Relaxed point defects in BaIn2Te4 (Cccm)

Each is one defect in a periodic cell, named by the atoms that it adds and removes. Nearby atoms may have rearranged, and its site needn't be the most stable one. Unless it was free, the lattice is the bulk crystal's, which may come from another functional.

One Te vacancy (Ba8In16Te31, charge +2), loosely relaxed in r2SCAN+rVV10:
55
Lattice="7.1767 12.0895 0 7.1767 -12.0895 0 7.1767 0 -12.1847" pbc="T T T"
Te 16.248 -5.226 -12.182
In 14.319 -3.212 -12.173
Te 8.821 -0.9 -12.182
Te 19.829 0.737 -12.182
In 17.962 2.769 -12.179
In 10.488 3.376 -12.165
Te 16.226 6.91 -12.183
In 14.271 8.924 -12.177
Te 12.538 -3 -10.003
Te 8.91 3.03 -9.963
Te 16.139 2.999 -10.015
Te 12.497 9.067 -10.007
Ba 10.814 -6.066 -9.115
Ba 7.149 -0.071 -9.093
Ba 14.434 -0.039 -9.06
Ba 10.74 6.067 -9.041
Te 8.97 -3.075 -8.299
Te 12.569 2.975 -8.338
Te 12.606 -9.107 -8.237
Te 16.155 -3.046 -8.249
In 10.806 -9.221 -6.068
Te 9.083 -6.955 -6.128
Te 12.466 -5.221 -6.108
In 7.191 -3.185 -6.121
In 14.365 -3.19 -6.075
In 10.752 -2.94 -6.124
Te 5.482 -0.903 -6.071
Te 12.658 -0.907 -6.112
Te 8.898 0.83 -6.096
Te 16.077 0.83 -6.086
In 10.806 2.867 -6.129
In 14.353 3.103 -6.142
Te 9.086 5.134 -6.057
Te 12.468 6.872 -6.077
In 7.178 3.105 -6.032
In 10.75 9.153 -6.049
Te 8.968 -3.057 -3.936
Te 12.591 2.985 -3.948
Te 8.953 9.007 -3.885
Te 5.378 2.971 -3.849
Ba 10.74 -6.036 -3.142
Ba 7.268 -0.051 -3.111
Ba 14.319 -0.097 -3.097
Ba 10.819 6.002 -3.072
Te 8.953 -9.087 -2.207
Te 5.386 -3.017 -2.18
Te 12.515 -3.034 -2.179
Te 8.982 2.988 -2.176
In 7.116 -9.051 -0.009
Te 5.263 -6.987 -0.001
In 10.721 -2.891 -0.008
In 3.646 -2.794 -0.01
Te 8.77 -0.874 -0.013
In 7.742 4.198 -0.013
Te 5.242 5.327 -0.002

One Te vacancy (Ba8In16Te31, charge -2), relaxed in r2SCAN+rVV10:
55
Lattice="7.1767 12.0895 0 7.1767 -12.0895 0 7.1767 0 -12.1847" pbc="T T T"
Te 16.26 -5.142 -12.162
In 14.334 -3.137 -12.174
Te 8.851 -0.907 -12.169
In 14.545 -9.156 -11.591
In 10.56 3.097 -11.586
Te 16.134 3.022 -10.06
Te 12.544 -3.019 -9.996
Te 12.55 9.075 -9.999
Ba 7.054 0.05 -9.283
Ba 10.885 6.004 -9.276
Ba 10.79 -6.066 -9.225
Ba 14.326 0.04 -9.227
Te 12.567 -9.049 -8.326
Te 8.987 -3.001 -8.288
Te 16.148 -3.039 -8.288
Te 12.569 3.019 -8.327
Te 8.838 0.875 -6.222
Te 9.099 5.175 -6.217
In 10.779 -9.21 -6.14
Te 9.093 -6.911 -6.119
Te 12.417 -5.181 -6.085
In 7.201 -3.157 -6.117
In 14.364 -3.178 -6.103
In 10.753 -2.871 -6.089
Te 5.496 -0.87 -6.109
Te 12.698 -0.866 -6.081
Te 16.029 0.859 -6.13
In 10.787 2.876 -6.134
In 7.152 3.173 -6.115
In 14.341 3.159 -6.124
Te 12.446 6.918 -6.112
In 10.739 9.206 -6.102
Te 8.957 -3.032 -3.919
Te 5.372 3.002 -3.946
Te 12.549 3.027 -3.949
Te 8.963 9.074 -3.918
Ba 10.703 -6.168 -2.957
Ba 7.16 0.027 -3.021
Ba 14.402 0.108 -2.959
Ba 10.784 6.002 -3.017
Te 5.391 -3.027 -2.19
Te 12.564 -3.026 -2.228
Te 8.978 3.015 -2.195
Te 8.963 -9.07 -1.982
Te 12.438 0.642 -0.078
Te 5.49 5.389 -0.077
Te 5.338 -6.977 -0.024
In 3.601 -2.913 -0.009
In 10.801 -2.812 -0.038
Te 8.836 -0.857 -0.022
Te 5.422 0.93 -0.035
In 10.823 2.875 -0.024
In 7.115 3.164 -0.04
Te 9.097 6.895 -0.026
In 7.136 8.855 -0.026

One Te vacancy (Ba8In16Te31, charge +1, atomic moments summing to 0.5 μB), relaxed in r2SCAN+rVV10:
55
Lattice="7.1767 12.0895 0 7.1767 -12.0895 0 7.1767 0 -12.1847" pbc="T T T"
Te 16.201 -5.193 -12.18
In 14.331 -3.149 -12.175
Te 15.988 -0.83 -12.182
In 10.85 2.529 -12.16
In 17.982 2.843 -12.18
In 14.259 8.94 -12.176
Te 12.531 -2.945 -10.009
Te 8.967 2.953 -10.005
Te 16.136 3.072 -10.034
Te 12.49 9.053 -10.003
Ba 10.828 -6.049 -9.12
Ba 7.148 0.002 -9.101
Ba 14.425 0.002 -9.091
Ba 10.697 6.035 -9.111
Te 8.97 -3.053 -8.289
Te 16.141 -3.047 -8.261
Te 12.558 2.968 -8.315
Te 12.595 -9.083 -8.243
In 10.792 -9.216 -6.088
Te 9.074 -6.944 -6.12
Te 12.442 -5.209 -6.077
In 7.182 -3.185 -6.118
In 14.357 -3.186 -6.08
In 10.741 -2.921 -6.099
Te 5.484 -0.897 -6.073
Te 12.661 -0.897 -6.112
Te 8.887 0.83 -6.076
Te 16.061 0.835 -6.111
In 10.789 2.873 -6.111
In 14.344 3.113 -6.128
Te 9.072 5.144 -6.062
Te 12.443 6.882 -6.106
In 10.74 9.168 -6.07
In 7.168 3.108 -6.04
Te 8.95 -3.056 -3.922
Te 5.363 2.965 -3.868
Te 12.573 3 -3.941
Te 8.951 9.032 -3.896
Ba 10.7 -6.081 -3.073
Ba 7.252 -0.016 -3.095
Ba 14.329 -0.021 -3.086
Ba 10.828 6.021 -3.062
Te 9.002 -9.157 -2.169
Te 5.38 -2.967 -2.182
Te 12.512 -3.042 -2.18
Te 8.98 3.073 -2.156
In 7.219 -8.988 -0.01
Te 5.303 -6.939 -0.006
In 10.717 -2.904 -0.007
In 3.637 -2.758 -0.016
Te 1.627 -0.873 -0.005
Te 12.673 0.809 -0.002
In 7.66 4.278 -0.009
Te 5.074 5.113 0
Te 9.053 6.947 0.001

One Te vacancy (Ba8In16Te31, charge -1, atomic moments summing to 0.6 μB), relaxed in r2SCAN+rVV10:
55
Lattice="7.1767 12.0895 0 7.1767 -12.0895 0 7.1767 0 -12.1847" pbc="T T T"
Te 16.233 -5.188 -12.155
In 14.336 -3.147 -12.165
In 10.778 -2.899 -12.183
Te 8.88 -0.859 -12.156
In 17.999 2.902 -12.182
In 14.609 -9.048 -11.848
In 10.497 2.995 -11.829
Te 16.134 3.03 -10.05
Te 12.547 -3.014 -9.991
Te 12.549 9.074 -9.992
Ba 10.787 -6.057 -9.206
Ba 7.075 0.023 -9.202
Ba 14.323 0.026 -9.206
Ba 10.862 6.032 -9.202
Te 12.584 -9.047 -8.319
Te 8.981 -3.002 -8.275
Te 16.153 -3.033 -8.274
Te 12.546 3.009 -8.316
Te 8.835 0.87 -6.183
Te 16.026 0.861 -6.152
Te 9.1 5.178 -6.176
In 10.782 -9.212 -6.136
Te 9.094 -6.912 -6.144
Te 12.418 -5.179 -6.087
In 7.198 -3.153 -6.1
In 14.362 -3.178 -6.095
In 10.751 -2.869 -6.08
Te 5.489 -0.871 -6.096
Te 12.695 -0.867 -6.091
In 10.78 2.872 -6.115
In 7.157 3.175 -6.103
In 14.337 3.161 -6.121
Te 12.451 6.914 -6.102
In 10.739 9.196 -6.083
Te 8.959 -3.012 -3.906
Te 5.372 3.012 -3.943
Te 12.553 3.015 -3.944
Te 8.958 9.047 -3.905
Ba 10.704 -6.121 -3.012
Ba 7.153 0.021 -3.015
Ba 14.409 0.062 -3.015
Ba 10.792 6.001 -3.006
Te 8.964 -9.07 -2.193
Te 5.391 -3.029 -2.174
Te 12.567 -3.03 -2.189
Te 8.979 3.014 -2.159
Te 5.369 -6.955 -0.013
In 10.783 -2.893 -0.018
Te 8.873 -0.878 -0.009
Te 12.608 0.781 -0.033
Te 5.392 0.91 -0.016
In 7.113 3.142 -0.015
Te 5.322 5.258 -0.036
Te 9.066 6.919 -0.009
In 7.156 8.933 -0.002

One Ba vacancy (Ba7In16Te32, charge -2), relaxed in r2SCAN+rVV10:
55
Lattice="7.1767 12.0895 0 7.1767 -12.0895 0 7.1767 0 -12.1847" pbc="T T T"
In 17.958 -2.945 -12.153
In 14.368 -9.014 -12.102
Te 8.861 -0.832 -12.121
Te 19.844 0.824 -12.117
In 10.743 2.931 -12.14
In 14.338 9.006 -12.091
Te 12.536 -2.997 -10.044
Te 8.999 2.999 -9.971
Te 16.147 3.001 -10.04
Te 12.514 9.101 -9.975
Ba 10.762 -6.039 -9.154
Ba 14.351 0.005 -9.151
Ba 10.761 6.051 -9.15
Te 12.527 -9.089 -8.313
Te 9.016 -2.99 -8.315
Te 16.17 -3.005 -8.25
Te 12.557 3.002 -8.246
In 7.198 -3.103 -6.192
Te 5.52 -0.837 -6.177
Te 8.837 0.832 -6.175
In 7.157 3.096 -6.18
In 10.785 -9.167 -6.14
Te 9.056 -6.891 -6.077
Te 12.475 -5.201 -6.082
In 14.377 -3.165 -6.091
In 10.742 -2.928 -6.131
Te 12.67 -0.89 -6.08
Te 16.032 0.885 -6.08
In 10.742 2.831 -6.063
In 14.333 3.162 -6.075
Te 9.078 5.154 -6.086
Te 12.447 6.936 -6.092
In 10.788 9.259 -6.051
Te 8.954 -3.036 -3.947
Te 5.383 3.035 -3.949
Te 12.557 3.008 -3.899
Te 8.961 9.054 -3.901
Ba 7.178 -0.017 -3.114
Ba 10.76 -6.063 -3.044
Ba 14.349 -0.009 -2.986
Ba 10.758 6.055 -3.038
Te 5.394 -3.042 -2.202
Te 8.972 3.014 -2.201
Te 8.969 -9.057 -2.147
Te 12.575 -3.041 -2.144
In 3.56 -2.856 -0.058
Te 5.292 -6.942 -0.011
Te 9.036 -5.209 -0.013
In 7.158 -3.151 -0.012
Te 8.875 -0.887 -0.025
Te 5.476 0.878 -0.021
In 10.786 2.841 -0.038
In 7.193 3.144 -0.026
Te 5.312 5.195 -0.015
Te 9.057 6.926 -0.009

One Ba vacancy (Ba7In16Te32, charge -1, atomic moments summing to 0.6 μB), relaxed in r2SCAN+rVV10:
55
Lattice="7.1767 12.0895 0 7.1767 -12.0895 0 7.1767 0 -12.1847" pbc="T T T"
Te 16.221 -5.207 -12.181
In 17.953 -2.933 -12.154
In 14.37 -9.017 -12.108
Te 8.863 -0.824 -12.099
Te 19.844 0.818 -12.092
In 10.752 2.92 -12.138
In 14.337 9.015 -12.097
Te 12.54 -2.999 -10.034
Te 8.991 2.971 -9.963
Te 16.145 3.015 -10.031
Te 12.52 9.131 -9.965
Ba 10.762 -6.04 -9.155
Ba 14.35 0.007 -9.148
Ba 10.765 6.064 -9.136
Te 12.535 -9.11 -8.32
Te 9.005 -2.971 -8.315
Te 16.159 -3.013 -8.258
Te 12.566 3.011 -8.258
In 7.191 -3.098 -6.182
Te 5.516 -0.829 -6.213
Te 8.838 0.823 -6.222
In 7.157 3.092 -6.175
In 10.78 -9.173 -6.143
Te 9.057 -6.897 -6.084
Te 12.472 -5.2 -6.087
In 14.377 -3.163 -6.087
In 10.747 -2.923 -6.128
Te 12.67 -0.887 -6.085
Te 16.034 0.882 -6.088
In 10.753 2.83 -6.088
In 14.33 3.157 -6.073
Te 9.079 5.142 -6.088
Te 12.448 6.94 -6.089
In 10.777 9.255 -6.072
Te 5.379 3.02 -3.95
Te 8.951 -3.024 -3.95
Te 12.537 3.005 -3.902
Te 8.972 9.069 -3.901
Ba 7.175 -0.019 -3.097
Ba 10.766 -6.066 -3.039
Ba 14.354 -0.02 -2.996
Ba 10.767 6.039 -3.043
Te 5.391 -3.022 -2.196
Te 8.978 2.988 -2.194
Te 8.975 -9.072 -2.142
Te 12.573 -3.031 -2.144
Te 5.3 -6.948 -0.01
In 7.159 -3.152 -0.008
In 3.57 -2.856 -0.038
Te 8.871 -0.882 -0.033
Te 5.482 0.872 -0.03
In 10.777 2.847 -0.017
In 7.19 3.145 -0.024
Te 5.304 5.197 -0.005
Te 9.049 6.94 -0.009

One In vacancy (Ba8In15Te32, charge -3), loosely relaxed in r2SCAN+rVV10:
55
Lattice="7.1767 12.0895 0 7.1767 -12.0895 0 7.1767 0 -12.1847" pbc="T T T"
In 14.328 -3.134 -12.179
Te 12.605 0.917 -12.179
In 10.52 2.929 -12.182
In 18.18 2.899 -12.178
In 14.311 8.944 -12.18
Te 16.179 2.992 -10.05
Te 12.533 -2.998 -9.998
Te 12.535 9.04 -9.988
Te 9.047 3.022 -9.879
Ba 10.805 -6.078 -9.254
Ba 7.158 0.147 -9.293
Ba 14.337 0.071 -9.188
Ba 10.713 5.97 -9.17
Te 12.591 -9.024 -8.266
Te 8.986 -2.988 -8.291
Te 16.149 -3.017 -8.262
Te 12.575 3.011 -8.269
In 10.788 -9.22 -6.11
Te 9.116 -6.904 -6.136
Te 12.434 -5.16 -6.099
In 7.191 -3.152 -6.129
In 14.371 -3.151 -6.074
In 10.75 -2.861 -6.096
Te 5.515 -0.852 -6.118
Te 12.69 -0.853 -6.066
Te 8.862 0.844 -6.09
Te 16.034 0.846 -6.115
In 10.786 2.869 -6.104
In 7.184 3.161 -6.057
In 14.361 3.162 -6.116
Te 9.116 5.185 -6.051
Te 12.431 6.93 -6.095
In 10.751 9.229 -6.077
Te 8.949 -3.015 -3.927
Te 5.377 3.009 -3.923
Te 12.57 3.051 -3.929
Te 8.969 9.089 -3.896
Ba 10.71 -6.135 -3.016
Ba 7.163 0.037 -3.009
Ba 14.334 0.139 -2.899
Ba 10.806 6.001 -2.931
Te 9.083 -9.099 -2.323
Te 12.554 -3.051 -2.203
Te 5.374 -3.002 -2.188
Te 9.025 2.99 -2.14
Te 5.333 -6.892 0.001
Te 9.058 -5.159 -0.002
In 3.581 -2.93 -0.007
In 10.785 -2.858 -0.009
Te 1.712 -0.878 -0.004
Te 8.842 -0.87 -0.001
Te 12.459 0.605 -0.004
In 7.191 3.141 -0.011
Te 5.272 5.161 -0.002
Te 9.022 6.915 -0.001

One In vacancy (Ba8In15Te32, charge -2, atomic moments summing to 0.6 μB), relaxed in r2SCAN+rVV10:
55
Lattice="7.1767 12.0895 0 7.1767 -12.0895 0 7.1767 0 -12.1847" pbc="T T T"
Te 12.512 -6.925 -12.171
In 14.336 -3.14 -12.177
In 10.608 2.925 -12.18
In 18.123 2.893 -12.178
In 14.326 8.939 -12.181
Te 12.544 -3.002 -10
Te 16.173 2.991 -10.038
Te 12.54 9.049 -9.997
Te 9.037 3.035 -9.928
Ba 7.138 0.099 -9.273
Ba 10.795 -6.054 -9.225
Ba 14.342 0.035 -9.165
Ba 10.736 6.012 -9.157
Te 12.581 -9.028 -8.274
Te 8.984 -2.987 -8.292
Te 16.146 -3.008 -8.266
Te 12.552 3.019 -8.275
In 10.781 -9.207 -6.119
Te 9.098 -6.902 -6.124
Te 12.434 -5.159 -6.101
In 14.371 -3.15 -6.076
In 7.192 -3.147 -6.127
In 10.746 -2.863 -6.095
Te 5.507 -0.852 -6.112
Te 12.685 -0.855 -6.075
Te 8.85 0.868 -6.107
Te 16.026 0.864 -6.1
In 10.782 2.881 -6.088
In 7.166 3.171 -6.062
In 14.345 3.17 -6.113
Te 9.101 5.187 -6.056
Te 12.436 6.931 -6.092
In 10.747 9.226 -6.08
Te 8.948 -3.011 -3.922
Te 5.355 3.011 -3.912
Te 12.569 3.045 -3.919
Te 8.969 9.089 -3.896
Ba 10.731 -6.088 -3.027
Ba 7.166 0.017 -3.024
Ba 10.801 6.014 -2.959
Ba 14.315 0.082 -2.927
Te 9.085 -9.105 -2.282
Te 12.563 -3.057 -2.198
Te 5.386 -3.013 -2.185
Te 9.014 2.988 -2.151
Te 9.059 -5.176 -0.002
In 3.592 -2.919 -0.008
In 10.782 -2.879 -0.015
Te 1.712 -0.877 -0.004
Te 8.858 -0.872 -0.001
Te 12.479 0.643 -0.014
Te 5.447 0.9 0
In 7.198 3.14 -0.009
Te 5.286 5.171 -0.001
Te 9.045 6.909 -0.003

One interstitial Te atom (Ba8In16Te33, charge -2), loosely relaxed in r2SCAN+rVV10:
57
Lattice="7.1767 12.0895 0 7.1767 -12.0895 0 7.1767 0 -12.1847" pbc="T T T"
Te 16.393 7.128 -12.019
In 10.841 -2.5 -11.58
Te 8.897 3.125 -10.07
Te 12.544 9.075 -10.051
Te 16.087 3.008 -10.042
Te 13.075 -3.605 -9.886
Te 10.784 -0.518 -9.537
Ba 7.39 -0.063 -9.273
Ba 14.162 -0.138 -9.204
Ba 10.736 6.078 -9.164
Ba 10.802 -6.111 -9.129
Te 12.551 -9.185 -8.314
Te 12.541 3.041 -8.314
Te 8.903 -3.16 -8.195
Te 16.219 -3.007 -8.219
Te 15.947 0.834 -6.172
In 10.76 -9.306 -6.142
Te 9.122 -6.964 -6.116
Te 12.473 -5.226 -6.073
In 14.394 -3.188 -6.07
In 10.714 -2.956 -6.056
Te 5.623 -0.945 -6.107
Te 12.644 -0.943 -6.08
Te 8.865 0.846 -6.094
In 10.754 2.896 -6.136
In 7.132 3.111 -6.117
In 14.314 3.17 -6.141
Te 9.026 5.163 -6.099
In 7.167 -3.378 -6.022
Te 12.303 6.804 -6.012
In 10.791 9.229 -6.038
Te 12.53 3.099 -3.953
Te 5.339 2.935 -3.942
Te 8.971 9.142 -3.88
Te 8.957 -3.11 -3.841
Ba 14.178 0.037 -3.157
Ba 10.79 -6.117 -3.084
Ba 7.197 -0.056 -3.056
Ba 10.678 6.148 -2.96
Te 12.539 -3.093 -2.257
Te 9.003 3.063 -2.277
Te 8.989 -9.091 -2.226
Te 5.161 -2.809 -1.927
Te 1.432 -0.802 -0.359
In 7.149 -8.935 -0.095
Te 9.14 -5.244 -0.112
In 7.204 -3.238 -0.098
In 10.787 -2.93 -0.064
Te 5.571 0.975 -0.094
In 7.221 3.244 -0.099
In 7.149 8.948 -0.077
Te 5.249 -6.905 -0.046
Te 8.882 -0.902 -0.011
Te 12.603 0.887 -0.036
In 3.571 2.913 -0.002
In 10.709 2.907 -0.025
Te 5.273 5.228 -0.027

One interstitial Te atom (Ba8In16Te33, charge -1, atomic moments summing to 0.6 μB), loosely relaxed in r2SCAN+rVV10:
57
Lattice="7.1767 12.0895 0 7.1767 -12.0895 0 7.1767 0 -12.1847" pbc="T T T"
Te 16.376 7.097 -12.038
In 10.834 -2.558 -11.65
Te 8.903 3.106 -10.075
Te 16.105 2.988 -10.017
Te 12.549 9.062 -10.046
Te 13.006 -3.56 -9.899
Te 10.786 -0.486 -9.531
Ba 7.329 -0.032 -9.271
Ba 14.222 -0.111 -9.197
Ba 10.741 6.065 -9.157
Ba 10.812 -6.14 -9.131
Te 12.572 -9.164 -8.296
Te 12.547 3.044 -8.313
Te 8.971 -3.195 -8.209
Te 16.222 -3.012 -8.244
Te 15.955 0.845 -6.162
In 10.758 -9.286 -6.141
Te 9.118 -6.95 -6.114
Te 12.489 -5.239 -6.071
In 14.401 -3.191 -6.097
Te 5.577 -0.896 -6.115
Te 12.637 -0.948 -6.108
Te 8.86 0.839 -6.096
In 10.759 2.883 -6.137
In 7.144 3.11 -6.092
In 14.316 3.176 -6.136
Te 9.043 5.159 -6.089
In 10.782 9.228 -6.056
In 7.17 -3.246 -6.039
In 10.746 -2.99 -6.029
Te 12.392 6.864 -6.036
Te 12.526 3.089 -3.952
Te 8.946 -3.097 -3.861
Te 5.331 2.94 -3.934
Te 8.968 9.131 -3.902
Ba 14.186 0.027 -3.163
Ba 10.787 -6.113 -3.077
Ba 7.202 -0.058 -3.055
Ba 10.701 6.141 -2.975
Te 8.958 -9.079 -2.238
Te 12.54 -3.09 -2.249
Te 8.949 3.062 -2.221
Te 5.191 -2.833 -1.956
Te 1.464 -0.812 -0.349
In 7.137 -8.963 -0.087
Te 9.132 -5.241 -0.091
In 7.211 -3.225 -0.091
In 10.787 -2.929 -0.054
Te 5.482 0.94 -0.076
In 7.149 8.941 -0.066
Te 5.253 -6.92 -0.044
Te 8.882 -0.898 -0.016
Te 12.595 0.863 -0.036
In 10.711 2.897 -0.019
In 3.543 2.95 -0.034
In 7.196 3.207 -0.024
Te 5.28 5.217 -0.017

One interstitial Ba atom (Ba9In16Te32, charge +2), loosely relaxed in r2SCAN+rVV10:
57
Lattice="7.1767 12.0895 0 7.1767 -12.0895 0 7.1767 0 -12.1847" pbc="T T T"
In 14.378 3.198 -12.153
Te 8.84 -0.862 -12.115
Te 12.706 0.864 -12.13
In 14.341 8.894 -12.134
Te 12.605 -2.96 -10.025
Te 8.922 2.965 -10.027
Te 16.187 3.126 -10.006
Te 12.509 8.976 -10.006
Ba 10.773 -5.964 -9.151
Ba 14.882 0.005 -9.154
Ba 10.764 5.97 -9.154
Ba 6.654 0.003 -9.15
Ba 10.762 0.001 -9.149
Te 12.522 -8.97 -8.291
Te 16.21 -3.11 -8.288
Te 8.934 -2.96 -8.263
Te 12.617 2.963 -8.266
In 14.379 -3.215 -6.158
Te 12.722 -0.868 -6.17
Te 8.815 0.873 -6.173
In 10.787 -9.134 -6.069
Te 9.039 -6.894 -6.098
Te 12.414 -5.182 -6.105
In 10.755 -2.891 -6.064
In 10.783 2.895 -6.076
In 7.154 3.217 -6.143
Te 9.122 5.182 -6.102
Te 12.495 6.889 -6.098
In 7.162 -3.111 -6.041
Te 5.417 -0.864 -6.01
Te 16.119 0.861 -6.016
In 14.372 3.108 -6.031
In 10.748 9.131 -6.05
Te 8.982 -2.976 -3.9
Te 12.537 2.979 -3.9
Te 5.426 3.062 -3.926
Te 8.909 9.018 -3.924
Ba 14.352 -0.061 -3.053
Ba 10.731 -6.058 -3.047
Ba 7.185 0.026 -3.048
Ba 10.807 6.032 -3.043
Te 8.999 -9.12 -2.205
Te 12.627 -3.089 -2.18
Te 5.379 -2.974 -2.202
Te 8.933 3.072 -2.183
In 7.162 -9.006 -0.074
In 7.202 -3.087 -0.062
In 10.788 -2.986 -0.054
Te 8.977 -0.863 -0.096
Te 12.562 0.859 -0.095
Te 5.35 -6.89 -0.005
Te 9.012 -5.205 -0.002
In 3.607 -2.902 -0.038
In 3.58 2.901 -0.031
In 10.751 2.982 -0.038
Te 5.256 5.179 -0.004
Te 9.106 6.909 0.001

One interstitial In atom (Ba8In17Te32, charge +3), relaxed in r2SCAN+rVV10:
57
Lattice="7.1767 12.0895 0 7.1767 -12.0895 0 7.1767 0 -12.1847" pbc="T T T"
In 14.342 -9.099 -12.178
Te 16.299 6.829 -12.153
In 14.353 -2.941 -12.133
In 17.942 -2.912 -12.135
In 17.947 2.925 -12.128
In 14.44 3.406 -12.104
Te 12.564 -6.94 -12.049
Te 16.125 -5.114 -12.045
In 14.287 8.743 -12.036
In 10.87 0.153 -10.315
Te 9.186 2.689 -10.062
Te 12.312 -2.55 -10.008
Te 16.161 3.105 -9.939
Te 12.507 9.006 -9.911
Ba 6.816 -0.004 -9.057
Ba 10.806 5.947 -9.068
Ba 10.729 -5.964 -9.049
Ba 14.804 -0.036 -9.049
Te 8.976 -2.88 -8.27
Te 12.504 2.714 -8.323
Te 12.552 -8.964 -8.241
Te 16.161 -3.183 -8.221
Te 8.773 0.849 -6.182
Te 8.958 -6.95 -6.103
In 7.183 -3.112 -6.095
In 10.767 -2.832 -6.075
Te 12.767 -0.893 -6.135
In 10.746 2.798 -6.07
In 14.342 2.981 -6.111
In 7.147 3.19 -6.054
Te 9.145 5.132 -6.061
Te 12.534 6.858 -6.083
In 10.787 -9.123 -6.047
Te 12.387 -5.172 -6.046
In 14.378 -3.228 -6.033
Te 5.389 -0.901 -6.017
Te 16.177 0.818 -6
In 10.746 9.075 -6.027
Te 8.975 -2.961 -3.913
Te 12.543 2.913 -3.929
Te 5.372 3.106 -3.853
Te 8.973 8.958 -3.835
Ba 10.642 -5.97 -3.068
Ba 14.338 -0.064 -3.084
Ba 7.243 0.022 -3.137
Ba 10.893 5.948 -3.045
Te 8.85 -9.001 -2.249
Te 5.493 -3.045 -2.206
Te 12.611 -3.048 -2.085
Te 8.972 3.076 -2.118
In 3.594 3.116 -0.278
In 3.577 -3.006 -0.225
Te 5.5 1.035 -0.17
Te 1.696 -0.923 -0.02
Te 8.968 -0.773 -0.035
Te 12.581 0.799 -0.023
Te 5.263 5.334 -0.006

One interstitial In atom (Ba8In17Te32, charge +1), relaxed in r2SCAN+rVV10:
57
Lattice="7.1767 12.0895 0 7.1767 -12.0895 0 7.1767 0 -12.1847" pbc="T T T"
Te 12.487 -6.905 -12.182
Te 16.23 -5.193 -12.181
Te 8.894 -0.855 -12.151
In 14.365 3.15 -12.165
In 14.347 8.936 -12.152
Te 12.642 0.85 -12.149
Te 12.557 -2.975 -10.013
Te 8.966 2.977 -10.02
Te 16.162 3.058 -10.004
Te 12.533 9.037 -10.005
In 10.765 0.025 -9.263
Ba 10.772 -5.999 -9.144
Ba 6.947 0.002 -9.142
Ba 14.582 -0.001 -9.142
Ba 10.765 6.018 -9.144
Te 12.55 -9.024 -8.283
Te 16.183 -3.055 -8.281
Te 8.984 -2.979 -8.284
Te 12.569 2.983 -8.278
In 10.785 -9.176 -6.089
Te 9.068 -6.904 -6.105
Te 12.442 -5.168 -6.099
In 14.375 -3.162 -6.124
In 7.187 -3.135 -6.093
In 10.755 -2.887 -6.072
Te 5.465 -0.866 -6.058
Te 12.683 -0.855 -6.135
Te 8.857 0.852 -6.14
Te 16.072 0.864 -6.063
In 10.78 2.889 -6.081
In 14.352 3.134 -6.078
In 7.164 3.159 -6.112
Te 9.093 5.17 -6.099
Te 12.471 6.902 -6.104
In 10.753 9.174 -6.073
Te 8.968 -3.018 -3.911
Te 5.397 3.026 -3.916
Te 12.551 3.012 -3.911
Te 8.947 9.054 -3.914
Ba 7.185 0.005 -3.051
Ba 14.354 -0.02 -3.053
Ba 10.766 -6.057 -3.048
Ba 10.776 6.027 -3.046
Te 8.977 -9.073 -2.198
Te 5.404 -3.021 -2.193
Te 12.598 -3.037 -2.177
Te 8.955 3.023 -2.175
In 7.175 -8.975 -0.032
In 7.185 -3.125 -0.012
In 3.608 -2.922 -0.041
In 10.783 -2.929 -0.026
Te 8.915 -0.863 -0.039
Te 12.62 0.855 -0.042
In 3.579 2.922 -0.037
In 10.754 2.923 -0.01
Te 5.288 5.183 -0.005
Te 9.072 6.905 0

One interstitial In atom (Ba8In17Te32, charge +2, atomic moments summing to 0.6 μB), relaxed in r2SCAN+rVV10:
57
Lattice="7.1767 12.0895 0 7.1767 -12.0895 0 7.1767 0 -12.1847" pbc="T T T"
In 14.361 -3.058 -12.182
In 17.953 -2.927 -12.173
Te 8.908 -0.887 -12.175
Te 12.629 0.898 -12.183
In 17.933 2.924 -12.154
Te 16.256 6.865 -12.179
Te 12.519 -6.923 -12.125
Te 16.19 -5.169 -12.13
In 14.39 3.233 -12.125
In 14.325 8.868 -12.103
Te 12.472 -2.846 -10.026
Te 9.05 2.864 -10.032
Te 16.159 3.078 -9.964
Te 12.528 9.028 -9.964
In 10.778 0.041 -9.823
Ba 10.75 -5.973 -9.105
Ba 6.874 0.019 -9.096
Ba 14.67 -0.017 -9.103
Ba 10.789 5.994 -9.108
Te 12.559 -8.983 -8.252
Te 16.177 -3.102 -8.252
Te 9.021 -2.883 -8.286
Te 12.528 2.873 -8.288
In 10.786 -9.149 -6.068
Te 9.017 -6.915 -6.109
Te 12.416 -5.17 -6.078
In 14.377 -3.189 -6.085
In 7.195 -3.101 -6.112
In 10.778 -2.852 -6.057
Te 12.728 -0.866 -6.144
Te 8.813 0.861 -6.147
In 10.758 2.852 -6.065
In 14.346 3.076 -6.095
In 7.162 3.183 -6.068
Te 9.12 5.167 -6.078
Te 12.521 6.894 -6.109
In 10.756 9.132 -6.051
Te 5.428 -0.87 -6.039
Te 16.116 0.849 -6.038
Te 8.968 -2.992 -3.918
Te 12.552 2.976 -3.914
Te 5.381 3.061 -3.878
Te 8.959 9.021 -3.879
Ba 10.71 -6.018 -3.058
Ba 7.207 0.015 -3.074
Ba 14.334 -0.038 -3.072
Ba 10.827 5.991 -3.049
Te 8.924 -9.051 -2.222
Te 5.446 -3.042 -2.215
Te 12.601 -3.046 -2.136
Te 8.954 3.029 -2.14
In 3.603 -2.985 -0.132
In 3.58 2.999 -0.133
In 7.17 -9.033 -0.015
Te 8.932 -0.832 -0.041
Te 12.601 0.83 -0.032
Te 5.282 5.234 -0.004
